Relaxed surfaces of Mn4PtPd3 (I4/mmm)

Miller indices refer to the conventional cell with roughly a = 5.7 Å, c = 7.2 Å. A slab's termination, or an adsorbate's site, needn't be the most stable one. Unless it was free, the lattice is the bulk crystal's, which may come from another functional.

A (101) slab (12 Mn, 9 Pd and 3 Pt atoms), relaxed in r2SCAN with the first 8 atoms held:
24
Lattice="5.4159 0 0 2.4215 4.8444 0 0 0 25.4722" pbc="T T F"
Pt 2.994 1.851 11.617
Mn 5.702 1.851 11.617
Mn 4.205 4.273 11.617
Pd 6.913 4.273 11.617
Pd 0.573 0.354 13.855
Mn 3.281 0.354 13.855
Mn 1.784 2.776 13.855
Pd 4.492 2.776 13.855
Mn 6.543 2.369 7.08
Mn 5.044 4.793 7.08
Pd 3.817 2.359 7.187
Pt 7.73 4.778 7.231
Pd 1.504 0.93 9.379
Mn 4.197 0.929 9.362
Mn 2.708 3.338 9.362
Pd 5.419 3.35 9.369
Pd 2.064 1.276 16.091
Mn 4.778 1.283 16.124
Mn 3.284 3.7 16.124
Pt 5.985 3.699 16.083
Pd 3.627 2.242 18.298
Pd 7.556 4.67 18.284
Mn 6.319 2.237 18.355
Mn 4.826 4.652 18.355

A (110) slab (12 Mn, 9 Pd and 3 Pt atoms, net moment 0.3 μB), relaxed in r2SCAN with the first 8 atoms held:
24
Lattice="5.4159 0 0 -0.5728 5.3855 0 0 0 24.3477" pbc="T T F"
Pt 0 0 11.167
Mn 2.708 0 11.167
Mn -0.286 2.693 11.167
Pd 2.422 2.693 11.167
Mn 1.211 1.346 13.181
Pd 3.919 1.346 13.181
Pd 0.924 4.039 13.181
Mn 3.632 4.039 13.181
Mn 2.708 0 7.073
Mn -0.286 2.693 7.073
Pd 0 0 7.205
Pt 2.422 2.693 7.253
Mn 1.212 1.347 9.138
Mn 3.632 4.038 9.138
Pd 3.93 1.337 9.151
Pd 0.913 4.049 9.151
Pd 0 0 15.201
Mn 2.708 0 15.204
Mn -0.286 2.693 15.204
Pt 2.422 2.693 15.192
Pd 3.927 1.339 17.138
Pd 0.916 4.046 17.138
Mn 1.216 1.352 17.22
Mn 3.628 4.034 17.22

A (213) slab (28 Mn, 21 Pd and 7 Pt atoms, net moment 1.1 μB), relaxed in r2SCAN with the first 24 atoms held:
56
Lattice="5.4159 0 0 -2.4215 12.3776 0 0 0 27.4213" pbc="T T F"
Mn 0.859 5.688 11.52
Pt 3.567 5.688 11.52
Pd -0.351 11.877 11.52
Mn 2.356 11.877 11.52
Mn 0.859 1.757 12.397
Pd 3.567 1.757 12.397
Pd -0.351 7.946 12.397
Mn 2.356 7.946 12.397
Pd -0.351 4.016 13.273
Mn 2.356 4.016 13.273
Mn -1.562 10.204 13.273
Pt 1.146 10.204 13.273
Mn 2.356 0.085 14.149
Pd 5.064 0.085 14.149
Pd 1.146 6.274 14.149
Mn 3.854 6.274 14.149
Pt 1.146 2.343 15.025
Mn 3.854 2.343 15.025
Mn -0.065 8.532 15.025
Pd 2.643 8.532 15.025
Mn -0.065 4.601 15.901
Pd 2.643 4.601 15.901
Pd -1.276 10.79 15.901
Mn 1.432 10.79 15.901
Mn 0.104 0.64 7.26
Pd 2.806 0.645 7.321
Mn 1.709 2.922 8.01
Pd 4.402 2.901 8.09
Mn 3.227 5.158 8.88
Mn -0.692 11.219 8.88
Pd 0.5 5.14 8.956
Pd 2.012 11.288 8.952
Mn -0.68 7.406 9.732
Pt 0.601 1.177 9.785
Mn 3.291 1.168 9.764
Pd 2.014 7.374 9.825
Mn -0.636 3.449 10.632
Pd 2.083 3.432 10.646
Mn 0.826 9.609 10.625
Pd 3.534 9.608 10.624
Mn -0.063 0.668 16.781
Pd 2.628 0.673 16.776
Pt -1.233 6.868 16.772
Mn 1.476 6.868 16.8
Mn 1.407 2.927 17.62
Pd 0.292 9.1 17.6
Pd 4.105 2.932 17.664
Mn 2.989 9.05 17.725
Pt 1.83 11.338 18.408
Pd 0.289 5.193 18.469
Mn 3.008 5.3 18.562
Mn -0.908 11.3 18.563
Pd 0.33 1.185 19.324
Mn 3.043 1.135 19.439
Pt 1.952 3.427 20.01
Mn 4.644 3.459 20.194

A (112) slab (20 Mn, 15 Pd and 5 Pt atoms, net moment 1.5 μB), relaxed in r2SCAN:
40
Lattice="5.4159 0 0 0 8.0541 0 0 0 27.7438" pbc="T T F"
Mn 4.027 2.059 7.245
Pd 1.304 2.033 7.342
Mn 0.221 4.141 8.428
Mn 0.241 7.977 8.457
Pd 2.956 8.042 8.508
Pt 2.923 4.029 8.6
Mn 1.804 1.989 9.831
Pd 4.544 2.002 9.824
Pd 4.44 6.043 9.82
Mn 1.741 6.052 9.795
Pd 0.576 4.029 11.165
Mn 3.283 4.024 11.189
Pt 0.57 8.037 11.189
Mn 3.273 8.047 11.165
Pd 2.065 2.007 12.534
Mn 4.775 2.008 12.519
Pd 2.071 6.034 12.523
Mn 4.774 6.031 12.513
Mn 0.859 4.025 13.872
Pt 3.567 4.019 13.872
Mn 0.859 8.044 13.872
Pd 3.567 8.048 13.872
Mn 2.359 2.008 15.225
Pd 5.069 2.007 15.209
Mn 2.361 6.031 15.231
Pd 5.064 6.034 15.221
Pd 1.142 4.029 16.578
Mn 3.851 4.024 16.555
Pt 1.149 8.037 16.554
Mn 3.862 8.047 16.579
Pd 2.591 2.002 17.92
Mn 5.33 1.989 17.913
Pd 2.694 6.043 17.924
Mn 5.394 6.052 17.949
Pt 4.212 4.029 19.144
Pd 4.178 8.042 19.236
Mn 1.498 4.141 19.315
Mn 1.478 7.977 19.287
Pd 0.415 2.033 20.401
Mn 3.107 2.059 20.499
